Relaxed structures from a DFT study of Ge on Si's site next to N on Si's site in Si (Fd-3m)

They can include metastable forms, forms that only their symmetry keeps from distorting, and reference structures, such as a clean host or a free molecule. Many lattices were held, and may come from another functional. Learned potentials proposed many of the starting structures, and made any amorphous part.

A supercell with the defect (1 Ge, 1 N and 214 Si atoms, charge +1), relaxed in r2SCAN:
216
Lattice="16.3327 0 0 0 0 16.3327 0 -16.3327 0" pbc="T T T"
Si 0.68 -15.653 0.68
Si 6.122 -15.654 0.682
Si 11.57 -15.654 0.676
Si 3.399 -12.931 0.684
Si 8.846 -12.93 0.68
Si 14.293 -12.931 0.676
Si 0.677 -10.211 0.684
Si 6.124 -10.208 0.681
Si 11.569 -10.208 0.68
Si 3.4 -7.486 0.682
Si 8.847 -7.486 0.681
Si 14.292 -7.484 0.683
Si 0.679 -4.763 0.682
Si 6.125 -4.761 0.682
Si 11.569 -4.761 0.685
Si 3.401 -2.041 0.682
Si 8.85 -2.04 0.684
Si 14.292 -2.041 0.681
Si 4.76 -14.294 2.046
Si 10.207 -14.292 2.039
Si 15.652 -14.291 2.04
Si 7.486 -11.569 2.042
Si 12.932 -11.567 2.039
Si 4.763 -8.849 2.041
Si 10.209 -8.846 2.042
Si 2.04 -6.122 2.044
Si 7.489 -6.123 2.042
Si 12.935 -6.12 2.048
Si 4.762 -3.401 2.043
Si 15.653 -3.4 2.043
Si 2.04 -0.681 2.042
Si 12.93 -0.68 2.041
Si 2.038 -11.583 2.055
Si 15.656 -8.83 2.057
Si 10.223 -3.398 2.057
Si 7.47 -0.683 2.056
Si 3.395 -15.659 3.413
Si 8.843 -15.654 3.403
Si 14.284 -15.645 3.396
Si 0.677 -12.958 3.43
Si 6.123 -12.931 3.404
Si 11.566 -12.928 3.4
Si 3.399 -10.211 3.404
Si 8.846 -10.208 3.403
Si 14.293 -10.204 3.404
Si 0.68 -7.452 3.436
Si 6.126 -7.487 3.402
Si 11.57 -7.484 3.404
Si 3.404 -4.765 3.401
Si 8.851 -4.761 3.404
Si 14.297 -4.755 3.416
Si 0.678 -2.039 3.405
Si 6.092 -2.042 3.435
Si 11.597 -2.039 3.431
Si 2.038 -14.335 4.807
Si 7.479 -14.294 4.767
Si 12.927 -14.287 4.76
Si 4.76 -11.574 4.767
Si 10.206 -11.567 4.764
Si 15.652 -11.568 4.763
Si 2.04 -8.847 4.762
Si 7.487 -8.847 4.765
Si 12.935 -8.839 4.768
Si 4.765 -6.125 4.76
Si 10.214 -6.12 4.768
Si 15.657 -6.066 4.821
Si 2.043 -3.403 4.759
Si 7.487 -3.4 4.762
Si 12.976 -3.398 4.809
Si 4.707 -0.684 4.819
Si 10.208 -0.68 4.763
Si 15.644 -0.671 4.754
Si 6.11 -15.66 6.132
Si 11.562 -15.645 6.118
Si 3.394 -12.941 6.131
Si 8.843 -12.931 6.127
Si 14.284 -12.923 6.118
Si 0.68 -10.208 6.125
Si 6.122 -10.21 6.127
Si 11.569 -10.204 6.127
Si 3.405 -7.491 6.116
Si 8.849 -7.484 6.127
Si 14.299 -7.471 6.133
Si 6.13 -4.766 6.116
Si 11.58 -4.755 6.132
Si 8.847 -2.041 6.125
Si 0.651 -15.712 6.184
Si 0.702 -4.673 6.206
Si 3.312 -2.062 6.206
Si 14.351 -2.011 6.185
Si 4.707 -14.346 7.488
Si 10.208 -14.29 7.485
Si 15.644 -14.281 7.476
Si 2.04 -11.57 7.486
Si 7.47 -11.583 7.488
Si 12.93 -11.568 7.485
Si 4.761 -8.845 7.486
Si 10.224 -8.829 7.489
Si 15.653 -8.845 7.486
Si 2.04 -6.135 7.471
Si 7.485 -6.121 7.486
Si 12.987 -6.066 7.489
Si 4.775 -3.398 7.471
Si 10.21 -3.4 7.486
Si 7.485 -0.68 7.486
Si 12.921 -0.671 7.476
Si 15.836 -3.171 7.67
Si 1.811 -0.863 7.669
Si 8.847 -15.653 8.846
Si 14.351 -15.712 8.817
Si 6.091 -12.963 8.847
Si 11.597 -12.958 8.844
Si 0.678 -12.933 8.844
Si 3.401 -10.209 8.846
Si 8.85 -10.211 8.846
Si 14.291 -10.208 8.847
Si 0.681 -7.485 8.848
Si 6.108 -7.469 8.844
Si 11.602 -7.452 8.847
Si 8.848 -4.763 8.846
Si 3.389 -4.749 8.789
N 0.602 -1.962 8.766
Si 6.125 -2.042 8.847
Si 11.572 -2.039 8.845
Si 3.312 -15.733 8.868
Si 14.371 -4.674 8.868
Si 15.837 -0.865 9.975
Ge 1.948 -3.313 10.118
Si 2.043 -14.287 10.209
Si 7.487 -14.29 10.205
Si 12.976 -14.337 10.202
Si 4.762 -11.571 10.206
Si 10.223 -11.584 10.203
Si 15.653 -11.57 10.205
Si 2.04 -8.848 10.206
Si 7.481 -8.841 10.206
Si 12.928 -8.848 10.206
Si 4.738 -6.099 10.217
Si 10.21 -6.122 10.206
Si 15.637 -6.137 10.205
Si 7.487 -3.401 10.206
Si 12.926 -3.404 10.21
Si 4.775 -0.666 10.203
Si 10.21 -0.681 10.205
Si 0.702 -15.734 11.479
Si 14.371 -2.063 11.48
Si 11.581 -15.659 11.56
Si 6.129 -15.644 11.571
Si 3.404 -12.929 11.571
Si 8.85 -12.931 11.566
Si 14.297 -12.943 11.56
Si 0.679 -10.209 11.568
Si 6.125 -10.209 11.567
Si 11.57 -10.213 11.566
Si 3.399 -7.486 11.565
Si 8.848 -7.487 11.567
Si 14.28 -7.493 11.572
Si 0.619 -4.752 11.558
Si 6.124 -4.761 11.566
Si 11.567 -4.766 11.571
Si 3.389 -1.983 11.555
Si 8.848 -2.041 11.568
Si 4.765 -14.288 12.931
Si 10.214 -14.295 12.925
Si 15.657 -14.348 12.871
Si 2.04 -11.571 12.927
Si 7.489 -11.569 12.929
Si 12.935 -11.576 12.925
Si 4.764 -8.847 12.929
Si 10.209 -8.849 12.929
Si 15.652 -8.846 12.927
Si 2.052 -6.098 12.903
Si 7.486 -6.124 12.929
Si 12.926 -6.126 12.931
Si 4.737 -3.412 12.903
Si 10.21 -3.401 12.928
Si 15.637 -3.4 12.942
Si 2.04 -0.666 12.94
Si 7.485 -0.681 12.926
Si 12.987 -0.684 12.871
Si 8.849 -15.654 14.289
Si 14.299 -15.661 14.276
Si 3.405 -15.643 14.296
Si 0.68 -12.963 14.257
Si 6.126 -12.929 14.293
Si 11.57 -12.932 14.289
Si 3.4 -10.209 14.291
Si 8.847 -10.209 14.291
Si 14.292 -10.211 14.289
Si 0.676 -7.469 14.275
Si 6.124 -7.486 14.291
Si 11.567 -7.488 14.293
Si 3.399 -4.76 14.291
Si 8.848 -4.762 14.292
Si 14.28 -4.767 14.299
Si 0.681 -2.043 14.29
Si 6.108 -2.039 14.274
Si 11.602 -2.042 14.258
Si 12.935 -14.296 15.644
Si 15.656 -11.585 15.635
Si 2.041 -8.841 15.646
Si 7.481 -3.401 15.647
Si 10.224 -0.683 15.634
Si 2.04 -14.29 15.652
Si 7.487 -14.293 15.652
Si 4.763 -11.569 15.654
Si 10.209 -11.57 15.651
Si 7.486 -8.847 15.652
Si 12.932 -8.848 15.653
Si 4.764 -6.124 15.652
Si 10.208 -6.124 15.654
Si 15.652 -6.122 15.652
Si 2.04 -3.401 15.653
Si 12.928 -3.4 15.653
Si 4.761 -0.68 15.65
Si 15.653 -0.681 15.65
